Relaxed structures from a DFT study of the reaction P (adatom) + As (top layer) → P (top layer) + As (adatom) (an adatom's exchange into the top layer) on clean Si(001)-2×1, with its top layer of As

They can include metastable forms and reference structures, such as a clean host or a free molecule. Learned potentials proposed many of the starting structures, and made any amorphous part.

A slab (As16H32PSi96, net moment 1 μB), relaxed in r2SCAN+rVV10 with the first 64 atoms held:
145
Lattice="15.3748 0 0 0 15.3748 0 0 0 22.5" pbc="T T F"
H 1.922 0.789 6
H 5.766 0.789 6
H 9.609 0.789 6
H 13.453 0.789 6
H 1.922 3.055 6
H 5.766 3.055 6
H 9.609 3.055 6
H 13.453 3.055 6
H 1.922 4.633 6
H 5.766 4.633 6
H 9.609 4.633 6
H 13.453 4.633 6
H 1.922 6.899 6
H 5.766 6.899 6
H 9.609 6.899 6
H 13.453 6.899 6
H 1.922 8.476 6
H 5.766 8.476 6
H 9.609 8.476 6
H 13.453 8.476 6
H 1.922 10.742 6
H 5.766 10.742 6
H 9.609 10.742 6
H 13.453 10.742 6
H 1.922 12.32 6
H 5.766 12.32 6
H 9.609 12.32 6
H 13.453 12.32 6
H 1.922 14.586 6
H 5.766 14.586 6
H 9.609 14.586 6
H 13.453 14.586 6
Si 1.922 1.922 6.968
Si 5.766 1.922 6.968
Si 9.609 1.922 6.968
Si 13.453 1.922 6.968
Si 1.922 5.766 6.968
Si 5.766 5.766 6.968
Si 9.609 5.766 6.968
Si 13.453 5.766 6.968
Si 1.922 9.609 6.968
Si 5.766 9.609 6.968
Si 9.609 9.609 6.968
Si 13.453 9.609 6.968
Si 1.922 13.453 6.968
Si 5.766 13.453 6.968
Si 9.609 13.453 6.968
Si 13.453 13.453 6.968
Si 0 1.922 8.327
Si 3.844 1.922 8.327
Si 7.687 1.922 8.327
Si 11.531 1.922 8.327
Si 0 5.766 8.327
Si 3.844 5.766 8.327
Si 7.687 5.766 8.327
Si 11.531 5.766 8.327
Si 0 9.609 8.327
Si 3.844 9.609 8.327
Si 7.687 9.609 8.327
Si 11.531 9.609 8.327
Si 0 13.453 8.327
Si 3.844 13.453 8.327
Si 7.687 13.453 8.327
Si 11.531 13.453 8.327
Si 11.541 0.003 9.676
Si 15.365 0.003 9.676
Si 3.889 3.844 9.686
Si 7.643 3.844 9.686
Si 11.574 3.844 9.684
Si 15.331 3.844 9.683
Si 3.859 7.692 9.694
Si 7.671 7.692 9.694
Si 11.544 7.683 9.673
Si 15.362 7.683 9.673
Si 3.881 11.531 9.688
Si 7.65 11.531 9.688
Si 11.569 11.532 9.678
Si 15.337 11.532 9.678
Si 3.858 15.371 9.693
Si 7.673 15.371 9.693
Si 1.921 3.843 10.934
Si 9.61 3.843 10.934
Si 9.615 11.531 10.95
Si 1.91 7.738 11.003
Si 9.62 7.738 11.003
Si 1.917 11.53 10.95
Si 1.913 15.317 11.01
Si 9.618 15.318 11.009
Si 5.765 0.04 11.1
Si 13.453 0.069 11.053
Si 13.453 3.843 11.15
Si 13.453 7.617 11.053
Si 5.765 7.658 11.107
Si 5.766 11.528 11.142
Si 13.453 11.531 11.119
Si 5.766 3.848 11.16
Si 1.918 1.915 12.235
Si 9.613 1.915 12.235
Si 1.917 5.77 12.235
Si 9.613 5.771 12.236
Si 1.883 9.683 12.345
Si 9.648 9.683 12.345
Si 13.453 9.51 12.402
Si 1.897 13.371 12.357
Si 9.634 13.371 12.356
Si 13.453 13.552 12.403
Si 5.766 9.554 12.498
Si 5.765 13.515 12.476
Si 5.766 1.923 12.57
Si 13.453 1.923 12.554
Si 5.765 5.772 12.573
Si 13.453 5.762 12.553
Si 0.163 1.917 13.743
Si 3.668 1.922 13.749
Si 7.863 1.923 13.749
Si 11.368 1.917 13.743
Si 0.161 5.77 13.742
Si 11.37 5.77 13.742
Si 11.533 9.609 13.745
Si 15.372 9.609 13.745
Si 0.001 13.45 13.746
Si 7.76 13.477 13.75
Si 11.53 13.45 13.746
Si 3.667 5.773 13.752
Si 7.864 5.774 13.753
Si 3.746 9.59 13.752
Si 7.785 9.591 13.753
Si 3.771 13.477 13.75
As 12.147 11.53 15.145
As 14.758 11.53 15.145
As 8.346 -0.001 15.172
As 0.633 3.844 15.172
As 3.189 3.846 15.176
As 8.342 3.847 15.177
As 10.897 3.844 15.172
As 0.604 7.701 15.164
As 3.174 7.696 15.179
As 8.356 7.697 15.18
As 10.926 7.701 15.164
As 3.716 11.537 15.208
As 7.817 11.539 15.208
As 0.613 15.359 15.164
As 3.184 15.373 15.172
As 10.918 15.36 15.164
P 5.766 10.886 16.081

A slab (As16H32PSi96, net moment 1 μB), relaxed in r2SCAN+rVV10 with the first 64 atoms held:
145
Lattice="15.3748 0 0 0 15.3748 0 0 0 22.5" pbc="T T F"
H 1.922 0.789 6
H 5.766 0.789 6
H 9.609 0.789 6
H 13.453 0.789 6
H 1.922 3.055 6
H 5.766 3.055 6
H 9.609 3.055 6
H 13.453 3.055 6
H 1.922 4.633 6
H 5.766 4.633 6
H 9.609 4.633 6
H 13.453 4.633 6
H 1.922 6.899 6
H 5.766 6.899 6
H 9.609 6.899 6
H 13.453 6.899 6
H 1.922 8.476 6
H 5.766 8.476 6
H 9.609 8.476 6
H 13.453 8.476 6
H 1.922 10.742 6
H 5.766 10.742 6
H 9.609 10.742 6
H 13.453 10.742 6
H 1.922 12.32 6
H 5.766 12.32 6
H 9.609 12.32 6
H 13.453 12.32 6
H 1.922 14.586 6
H 5.766 14.586 6
H 9.609 14.586 6
H 13.453 14.586 6
Si 1.922 1.922 6.968
Si 5.766 1.922 6.968
Si 9.609 1.922 6.968
Si 13.453 1.922 6.968
Si 1.922 5.766 6.968
Si 5.766 5.766 6.968
Si 9.609 5.766 6.968
Si 13.453 5.766 6.968
Si 1.922 9.609 6.968
Si 5.766 9.609 6.968
Si 9.609 9.609 6.968
Si 13.453 9.609 6.968
Si 1.922 13.453 6.968
Si 5.766 13.453 6.968
Si 9.609 13.453 6.968
Si 13.453 13.453 6.968
Si 0 1.922 8.327
Si 3.844 1.922 8.327
Si 7.687 1.922 8.327
Si 11.531 1.922 8.327
Si 0 5.766 8.327
Si 3.844 5.766 8.327
Si 7.687 5.766 8.327
Si 11.531 5.766 8.327
Si 0 9.609 8.327
Si 3.844 9.609 8.327
Si 7.687 9.609 8.327
Si 11.531 9.609 8.327
Si 0 13.453 8.327
Si 3.844 13.453 8.327
Si 7.687 13.453 8.327
Si 11.531 13.453 8.327
Si 3.888 0 9.685
Si 7.644 0 9.685
Si 11.571 0 9.686
Si 15.33 0 9.685
Si 3.88 3.84 9.675
Si 7.657 3.848 9.693
Si 11.56 3.848 9.694
Si 15.339 3.839 9.674
Si 3.882 7.688 9.678
Si 7.643 7.687 9.685
Si 11.578 7.687 9.683
Si 15.334 7.688 9.68
Si 3.882 11.534 9.677
Si 7.657 11.527 9.692
Si 11.562 11.527 9.692
Si 15.339 11.535 9.675
Si 1.921 -0.001 10.932
Si 9.607 0.002 10.941
Si 1.922 3.842 10.932
Si 1.921 7.687 10.933
Si 9.613 7.686 10.934
Si 1.923 11.531 10.932
Si 9.608 3.882 10.984
Si 9.609 11.499 10.979
Si 5.757 3.829 11.129
Si 13.463 3.827 11.126
Si 5.755 7.687 11.14
Si 13.46 7.688 11.146
Si 5.759 11.541 11.133
Si 13.463 11.545 11.129
Si 5.767 -0.001 11.155
Si 13.451 0 11.154
Si 1.92 1.921 12.228
Si 9.605 1.93 12.24
Si 1.922 5.765 12.228
Si 1.923 9.61 12.229
Si 9.606 13.448 12.239
Si 1.921 13.453 12.229
Si 9.612 5.821 12.306
Si 9.614 9.56 12.292
Si 5.731 5.743 12.527
Si 13.485 5.738 12.528
Si 5.742 9.626 12.535
Si 13.479 9.635 12.533
Si 5.762 1.923 12.567
Si 13.453 1.923 12.567
Si 5.763 13.449 12.568
Si 13.454 13.451 12.567
Si 0.171 1.922 13.744
Si 3.67 1.922 13.743
Si 0.173 5.763 13.74
Si 3.669 5.764 13.741
Si 7.777 5.8 13.745
Si 11.442 5.763 13.749
Si 0.173 9.611 13.74
Si 3.672 9.608 13.742
Si 7.796 9.576 13.744
Si 11.43 9.617 13.746
Si 0.171 13.452 13.744
Si 3.671 13.451 13.744
Si 11.361 13.45 13.749
Si 7.851 1.937 13.753
Si 11.36 1.929 13.751
Si 7.853 13.44 13.753
P 7.611 7.69 15.067
As 0.643 0 15.17
As 3.2 -0.001 15.171
As 8.33 0.001 15.178
As 10.885 0.001 15.176
As 0.643 3.844 15.17
As 3.2 3.844 15.17
As 8.326 3.879 15.178
As 10.883 3.859 15.177
As 0.636 7.687 15.165
As 3.204 7.686 15.168
As 11.648 7.696 15.196
As 0.643 11.53 15.17
As 3.201 11.529 15.17
As 8.33 11.498 15.176
As 10.887 11.521 15.173
As 9.511 7.378 16.355

A slab (As16H32PSi96, net moment 1 μB), relaxed in r2SCAN+rVV10 with the first 64 atoms held:
145
Lattice="15.3748 0 0 0 15.3748 0 0 0 22.5" pbc="T T F"
H 1.922 0.789 6
H 5.766 0.789 6
H 9.609 0.789 6
H 13.453 0.789 6
H 1.922 3.055 6
H 5.766 3.055 6
H 9.609 3.055 6
H 13.453 3.055 6
H 1.922 4.633 6
H 5.766 4.633 6
H 9.609 4.633 6
H 13.453 4.633 6
H 1.922 6.899 6
H 5.766 6.899 6
H 9.609 6.899 6
H 13.453 6.899 6
H 1.922 8.476 6
H 5.766 8.476 6
H 9.609 8.476 6
H 13.453 8.476 6
H 1.922 10.742 6
H 5.766 10.742 6
H 9.609 10.742 6
H 13.453 10.742 6
H 1.922 12.32 6
H 5.766 12.32 6
H 9.609 12.32 6
H 13.453 12.32 6
H 1.922 14.586 6
H 5.766 14.586 6
H 9.609 14.586 6
H 13.453 14.586 6
Si 1.922 1.922 6.968
Si 5.766 1.922 6.968
Si 9.609 1.922 6.968
Si 13.453 1.922 6.968
Si 1.922 5.766 6.968
Si 5.766 5.766 6.968
Si 9.609 5.766 6.968
Si 13.453 5.766 6.968
Si 1.922 9.609 6.968
Si 5.766 9.609 6.968
Si 9.609 9.609 6.968
Si 13.453 9.609 6.968
Si 1.922 13.453 6.968
Si 5.766 13.453 6.968
Si 9.609 13.453 6.968
Si 13.453 13.453 6.968
Si 0 1.922 8.327
Si 3.844 1.922 8.327
Si 7.687 1.922 8.327
Si 11.531 1.922 8.327
Si 0 5.766 8.327
Si 3.844 5.766 8.327
Si 7.687 5.766 8.327
Si 11.531 5.766 8.327
Si 0 9.609 8.327
Si 3.844 9.609 8.327
Si 7.687 9.609 8.327
Si 11.531 9.609 8.327
Si 0 13.453 8.327
Si 3.844 13.453 8.327
Si 7.687 13.453 8.327
Si 11.531 13.453 8.327
Si 3.889 0 9.685
Si 7.647 0 9.686
Si 11.575 0 9.685
Si 15.331 0 9.685
Si 3.879 3.839 9.674
Si 7.658 3.848 9.694
Si 11.561 3.848 9.694
Si 15.338 3.84 9.675
Si 3.884 7.688 9.681
Si 7.64 7.687 9.683
Si 11.575 7.687 9.685
Si 15.337 7.688 9.678
Si 3.88 11.535 9.675
Si 7.656 11.528 9.692
Si 11.562 11.527 9.692
Si 15.336 11.534 9.677
Si 1.923 -0.001 10.932
Si 9.612 0.002 10.941
Si 1.922 3.842 10.932
Si 1.922 7.687 10.933
Si 9.605 7.686 10.933
Si 1.921 11.531 10.932
Si 9.61 3.883 10.985
Si 9.609 11.499 10.978
Si 5.755 3.827 11.126
Si 13.462 3.829 11.129
Si 5.759 7.688 11.146
Si 13.464 7.686 11.141
Si 5.756 11.545 11.128
Si 13.459 11.541 11.133
Si 5.768 0 11.154
Si 13.452 -0.001 11.155
Si 1.923 1.921 12.228
Si 9.613 1.93 12.24
Si 1.922 5.764 12.228
Si 1.921 9.609 12.229
Si 9.613 13.448 12.239
Si 1.923 13.453 12.228
Si 9.606 5.822 12.307
Si 9.605 9.56 12.291
Si 5.734 5.738 12.528
Si 13.488 5.743 12.527
Si 5.74 9.635 12.533
Si 13.476 9.625 12.536
Si 5.766 1.923 12.567
Si 13.457 1.923 12.567
Si 13.456 13.449 12.568
Si 5.765 13.451 12.567
Si 0.174 1.922 13.744
Si 3.673 1.922 13.743
Si 0.175 5.765 13.742
Si 3.671 5.763 13.74
Si 7.776 5.765 13.75
Si 11.442 5.8 13.745
Si 0.171 9.608 13.742
Si 3.672 9.61 13.739
Si 7.788 9.618 13.745
Si 11.421 9.575 13.745
Si 0.173 13.451 13.744
Si 3.673 13.451 13.744
Si 7.858 13.451 13.748
Si 7.858 1.93 13.75
Si 11.368 1.937 13.753
Si 11.366 13.439 13.752
P 11.607 7.689 15.067
As 0.644 0 15.17
As 3.201 0 15.17
As 8.334 0.002 15.175
As 10.888 0.001 15.177
As 0.644 3.844 15.17
As 3.201 3.844 15.17
As 8.335 3.86 15.176
As 10.891 3.88 15.178
As 0.64 7.687 15.168
As 3.209 7.687 15.165
As 7.572 7.698 15.197
As 0.644 11.529 15.17
As 3.2 11.529 15.17
As 8.331 11.521 15.173
As 10.889 11.497 15.176
As 9.707 7.343 16.347

A slab (As16H32PSi96, net moment 1 μB), relaxed in r2SCAN+rVV10 with the first 64 atoms held:
145
Lattice="15.3748 0 0 0 15.3748 0 0 0 22.5" pbc="T T F"
H 1.922 0.789 6
H 5.766 0.789 6
H 9.609 0.789 6
H 13.453 0.789 6
H 1.922 3.055 6
H 5.766 3.055 6
H 9.609 3.055 6
H 13.453 3.055 6
H 1.922 4.633 6
H 5.766 4.633 6
H 9.609 4.633 6
H 13.453 4.633 6
H 1.922 6.899 6
H 5.766 6.899 6
H 9.609 6.899 6
H 13.453 6.899 6
H 1.922 8.476 6
H 5.766 8.476 6
H 9.609 8.476 6
H 13.453 8.476 6
H 1.922 10.742 6
H 5.766 10.742 6
H 9.609 10.742 6
H 13.453 10.742 6
H 1.922 12.32 6
H 5.766 12.32 6
H 9.609 12.32 6
H 13.453 12.32 6
H 1.922 14.586 6
H 5.766 14.586 6
H 9.609 14.586 6
H 13.453 14.586 6
Si 1.922 1.922 6.968
Si 5.766 1.922 6.968
Si 9.609 1.922 6.968
Si 13.453 1.922 6.968
Si 1.922 5.766 6.968
Si 5.766 5.766 6.968
Si 9.609 5.766 6.968
Si 13.453 5.766 6.968
Si 1.922 9.609 6.968
Si 5.766 9.609 6.968
Si 9.609 9.609 6.968
Si 13.453 9.609 6.968
Si 1.922 13.453 6.968
Si 5.766 13.453 6.968
Si 9.609 13.453 6.968
Si 13.453 13.453 6.968
Si 0 1.922 8.327
Si 3.844 1.922 8.327
Si 7.687 1.922 8.327
Si 11.531 1.922 8.327
Si 0 5.766 8.327
Si 3.844 5.766 8.327
Si 7.687 5.766 8.327
Si 11.531 5.766 8.327
Si 0 9.609 8.327
Si 3.844 9.609 8.327
Si 7.687 9.609 8.327
Si 11.531 9.609 8.327
Si 0 13.453 8.327
Si 3.844 13.453 8.327
Si 7.687 13.453 8.327
Si 11.531 13.453 8.327
Si 3.892 3.844 9.69
Si 7.649 3.844 9.694
Si 11.57 3.844 9.694
Si 15.327 3.844 9.69
Si 3.88 7.689 9.68
Si 7.631 7.689 9.675
Si 11.587 7.689 9.675
Si 15.337 7.689 9.68
Si 3.887 11.531 9.684
Si 7.641 11.531 9.684
Si 11.577 11.531 9.684
Si 15.332 11.531 9.684
Si 3.881 15.373 9.68
Si 7.632 15.373 9.675
Si 11.587 15.373 9.675
Si 15.338 15.373 9.68
Si 1.922 3.844 10.932
Si 1.921 7.69 10.93
Si 9.609 7.704 10.893
Si 1.922 11.531 10.93
Si 9.609 11.531 10.926
Si 1.922 15.372 10.93
Si 9.609 15.358 10.893
Si 9.609 3.844 10.963
Si 5.759 7.698 11.142
Si 13.458 7.698 11.141
Si 5.763 11.531 11.149
Si 13.455 11.531 11.149
Si 5.76 15.364 11.141
Si 13.459 15.364 11.142
Si 5.774 3.844 11.162
Si 13.445 3.844 11.162
Si 1.922 1.92 12.223
Si 9.609 1.878 12.21
Si 1.922 5.767 12.223
Si 9.609 5.809 12.21
Si 1.921 9.611 12.226
Si 9.61 9.606 12.211
Si 1.922 13.451 12.226
Si 9.609 13.456 12.211
Si 5.752 1.901 12.559
Si 13.467 1.901 12.559
Si 5.752 5.786 12.559
Si 13.467 5.786 12.559
Si 5.764 9.612 12.567
Si 13.454 9.612 12.567
Si 5.764 13.451 12.567
Si 13.454 13.45 12.567
Si 7.847 1.738 13.715
Si 11.373 1.74 13.713
Si 0.178 1.917 13.744
Si 3.666 1.916 13.744
Si 0.178 5.771 13.744
Si 3.666 5.77 13.744
Si 7.846 5.948 13.713
Si 11.371 5.949 13.714
Si 0.173 9.613 13.741
Si 3.67 9.612 13.74
Si 7.864 9.626 13.73
Si 11.356 9.627 13.73
Si 3.671 13.449 13.741
Si 7.863 13.435 13.73
Si 11.355 13.436 13.73
Si 0.173 13.45 13.741
As 8.372 3.843 14.903
As 10.848 3.845 14.904
As 0.643 3.844 15.167
As 3.201 3.843 15.167
As 0.644 7.692 15.17
As 3.2 7.691 15.169
As 8.333 7.756 15.207
As 10.884 7.755 15.207
As 0.643 11.532 15.169
As 3.201 11.53 15.17
As 8.334 11.529 15.152
As 10.885 11.533 15.152
As 8.333 15.306 15.208
As 10.884 15.306 15.206
As 0.644 15.371 15.17
As 3.199 15.37 15.17
P 9.609 3.845 16.808

A slab (As16H32PSi96, net moment 1 μB), relaxed in r2SCAN+rVV10 with the first 64 atoms held:
145
Lattice="15.3748 0 0 0 15.3748 0 0 0 22.5" pbc="T T F"
H 1.922 0.789 6
H 5.766 0.789 6
H 9.609 0.789 6
H 13.453 0.789 6
H 1.922 3.055 6
H 5.766 3.055 6
H 9.609 3.055 6
H 13.453 3.055 6
H 1.922 4.633 6
H 5.766 4.633 6
H 9.609 4.633 6
H 13.453 4.633 6
H 1.922 6.899 6
H 5.766 6.899 6
H 9.609 6.899 6
H 13.453 6.899 6
H 1.922 8.476 6
H 5.766 8.476 6
H 9.609 8.476 6
H 13.453 8.476 6
H 1.922 10.742 6
H 5.766 10.742 6
H 9.609 10.742 6
H 13.453 10.742 6
H 1.922 12.32 6
H 5.766 12.32 6
H 9.609 12.32 6
H 13.453 12.32 6
H 1.922 14.586 6
H 5.766 14.586 6
H 9.609 14.586 6
H 13.453 14.586 6
Si 1.922 1.922 6.968
Si 5.766 1.922 6.968
Si 9.609 1.922 6.968
Si 13.453 1.922 6.968
Si 1.922 5.766 6.968
Si 5.766 5.766 6.968
Si 9.609 5.766 6.968
Si 13.453 5.766 6.968
Si 1.922 9.609 6.968
Si 5.766 9.609 6.968
Si 9.609 9.609 6.968
Si 13.453 9.609 6.968
Si 1.922 13.453 6.968
Si 5.766 13.453 6.968
Si 9.609 13.453 6.968
Si 13.453 13.453 6.968
Si 0 1.922 8.327
Si 3.844 1.922 8.327
Si 7.687 1.922 8.327
Si 11.531 1.922 8.327
Si 0 5.766 8.327
Si 3.844 5.766 8.327
Si 7.687 5.766 8.327
Si 11.531 5.766 8.327
Si 0 9.609 8.327
Si 3.844 9.609 8.327
Si 7.687 9.609 8.327
Si 11.531 9.609 8.327
Si 0 13.453 8.327
Si 3.844 13.453 8.327
Si 7.687 13.453 8.327
Si 11.531 13.453 8.327
Si 3.889 0 9.686
Si 7.643 0 9.686
Si 11.575 0 9.684
Si 15.332 0 9.684
Si 3.858 3.847 9.693
Si 7.673 3.847 9.693
Si 11.541 3.841 9.676
Si 15.365 3.841 9.676
Si 3.881 7.688 9.688
Si 7.65 7.688 9.688
Si 11.569 7.687 9.678
Si 15.337 7.687 9.678
Si 3.86 11.527 9.694
Si 7.672 11.526 9.694
Si 11.544 11.536 9.673
Si 15.362 11.535 9.673
Si 1.921 0.001 10.934
Si 9.61 0.001 10.934
Si 1.913 3.901 11.01
Si 9.618 3.901 11.01
Si 1.916 7.688 10.95
Si 9.614 7.688 10.95
Si 1.91 11.481 11.003
Si 9.621 11.481 11.003
Si 13.453 0.001 11.15
Si 5.766 3.803 11.1
Si 13.453 3.774 11.053
Si 5.766 7.69 11.142
Si 13.453 7.687 11.118
Si 5.766 11.56 11.107
Si 13.453 11.602 11.052
Si 5.766 15.371 11.161
Si 1.918 1.929 12.235
Si 9.613 1.928 12.235
Si 1.918 13.448 12.236
Si 9.613 13.448 12.235
Si 1.883 9.536 12.345
Si 9.648 9.536 12.344
Si 13.453 5.667 12.403
Si 1.897 5.848 12.357
Si 9.634 5.848 12.357
Si 13.453 9.708 12.401
Si 5.766 5.704 12.476
Si 5.765 9.663 12.498
Si 5.766 1.92 12.57
Si 13.453 1.92 12.554
Si 5.766 13.446 12.573
Si 13.453 13.456 12.553
Si 0.163 1.926 13.743
Si 3.668 1.921 13.75
Si 7.863 1.921 13.75
Si 11.368 1.926 13.743
Si 0.001 5.769 13.745
Si 11.53 5.769 13.745
Si 11.533 9.609 13.744
Si 15.372 9.609 13.744
Si 0.161 13.449 13.742
Si 11.37 13.448 13.742
Si 3.771 5.742 13.75
Si 7.76 5.742 13.75
Si 3.746 9.628 13.753
Si 7.784 9.628 13.752
Si 3.667 13.445 13.753
Si 7.864 13.445 13.752
As 12.148 7.689 15.144
As 14.759 7.689 15.144
As 0.634 -0.001 15.172
As 10.898 -0.001 15.172
As 3.184 3.845 15.172
As 8.347 3.845 15.172
As 0.613 3.859 15.164
As 10.919 3.859 15.164
As 3.718 7.681 15.207
As 7.817 7.681 15.206
As 0.604 11.517 15.164
As 3.175 11.521 15.18
As 8.356 11.522 15.179
As 10.927 11.517 15.164
As 3.189 15.372 15.177
As 8.342 15.372 15.177
P 5.768 8.335 16.079

A slab (As16H32PSi96, net moment 1 μB), relaxed in r2SCAN+rVV10 with the first 64 atoms held:
145
Lattice="15.3748 0 0 0 15.3748 0 0 0 22.5" pbc="T T F"
H 1.922 0.789 6
H 5.766 0.789 6
H 9.609 0.789 6
H 13.453 0.789 6
H 1.922 3.055 6
H 5.766 3.055 6
H 9.609 3.055 6
H 13.453 3.055 6
H 1.922 4.633 6
H 5.766 4.633 6
H 9.609 4.633 6
H 13.453 4.633 6
H 1.922 6.899 6
H 5.766 6.899 6
H 9.609 6.899 6
H 13.453 6.899 6
H 1.922 8.476 6
H 5.766 8.476 6
H 9.609 8.476 6
H 13.453 8.476 6
H 1.922 10.742 6
H 5.766 10.742 6
H 9.609 10.742 6
H 13.453 10.742 6
H 1.922 12.32 6
H 5.766 12.32 6
H 9.609 12.32 6
H 13.453 12.32 6
H 1.922 14.586 6
H 5.766 14.586 6
H 9.609 14.586 6
H 13.453 14.586 6
Si 1.922 1.922 6.968
Si 5.766 1.922 6.968
Si 9.609 1.922 6.968
Si 13.453 1.922 6.968
Si 1.922 5.766 6.968
Si 5.766 5.766 6.968
Si 9.609 5.766 6.968
Si 13.453 5.766 6.968
Si 1.922 9.609 6.968
Si 5.766 9.609 6.968
Si 9.609 9.609 6.968
Si 13.453 9.609 6.968
Si 1.922 13.453 6.968
Si 5.766 13.453 6.968
Si 9.609 13.453 6.968
Si 13.453 13.453 6.968
Si 0 1.922 8.327
Si 3.844 1.922 8.327
Si 7.687 1.922 8.327
Si 11.531 1.922 8.327
Si 0 5.766 8.327
Si 3.844 5.766 8.327
Si 7.687 5.766 8.327
Si 11.531 5.766 8.327
Si 0 9.609 8.327
Si 3.844 9.609 8.327
Si 7.687 9.609 8.327
Si 11.531 9.609 8.327
Si 0 13.453 8.327
Si 3.844 13.453 8.327
Si 7.687 13.453 8.327
Si 11.531 13.453 8.327
Si 3.887 0 9.684
Si 7.644 0 9.684
Si 11.574 0 9.684
Si 15.331 0 9.684
Si 3.881 3.84 9.676
Si 7.655 3.847 9.691
Si 11.563 3.847 9.691
Si 15.337 3.84 9.676
Si 3.885 7.687 9.681
Si 7.644 7.688 9.687
Si 11.574 7.688 9.687
Si 15.334 7.687 9.681
Si 3.879 11.536 9.673
Si 7.658 11.526 9.694
Si 11.561 11.526 9.694
Si 15.339 11.536 9.673
Si 1.922 0.001 10.932
Si 1.922 3.843 10.932
Si 1.922 7.687 10.933
Si 9.609 7.689 10.943
Si 1.922 11.533 10.932
Si 9.609 15.371 10.935
Si 9.609 3.872 10.974
Si 9.609 11.492 10.985
Si 5.757 3.832 11.131
Si 13.462 3.832 11.131
Si 5.76 7.688 11.147
Si 13.458 7.688 11.148
Si 5.755 11.549 11.126
Si 13.464 11.549 11.126
Si 5.766 0.001 11.152
Si 13.453 0.001 11.152
Si 1.922 1.922 12.229
Si 9.609 1.922 12.234
Si 1.922 5.765 12.229
Si 1.922 9.611 12.227
Si 9.609 13.446 12.237
Si 1.922 13.454 12.229
Si 9.609 5.806 12.291
Si 9.609 9.557 12.316
Si 5.745 5.742 12.538
Si 13.474 5.742 12.538
Si 5.732 9.639 12.528
Si 13.486 9.639 12.528
Si 5.763 1.923 12.566
Si 13.455 1.923 12.566
Si 5.764 13.454 12.565
Si 13.455 13.454 12.566
Si 0.172 1.923 13.744
Si 3.672 1.923 13.744
Si 7.856 1.92 13.746
Si 11.362 1.92 13.746
Si 7.798 5.746 13.749
Si 11.421 5.745 13.748
Si 0.172 5.764 13.741
Si 3.672 5.764 13.74
Si 0.175 9.613 13.74
Si 3.669 9.613 13.74
Si 7.855 13.448 13.748
Si 11.363 13.447 13.749
Si 0.172 13.453 13.743
Si 3.672 13.453 13.743
Si 7.773 9.624 13.753
Si 11.445 9.623 13.754
As 0.643 0.001 15.171
As 3.201 0 15.171
As 0.643 3.845 15.171
As 3.201 3.845 15.171
As 8.33 3.841 15.177
As 10.889 3.841 15.177
As 0.638 7.689 15.165
As 3.206 7.688 15.165
As 7.609 7.677 15.202
As 11.61 7.676 15.202
As 0.643 11.532 15.17
As 3.201 11.532 15.17
As 8.33 11.527 15.184
As 10.888 11.526 15.185
As 8.331 15.373 15.175
As 10.888 15.372 15.175
P 9.609 8.179 16.253
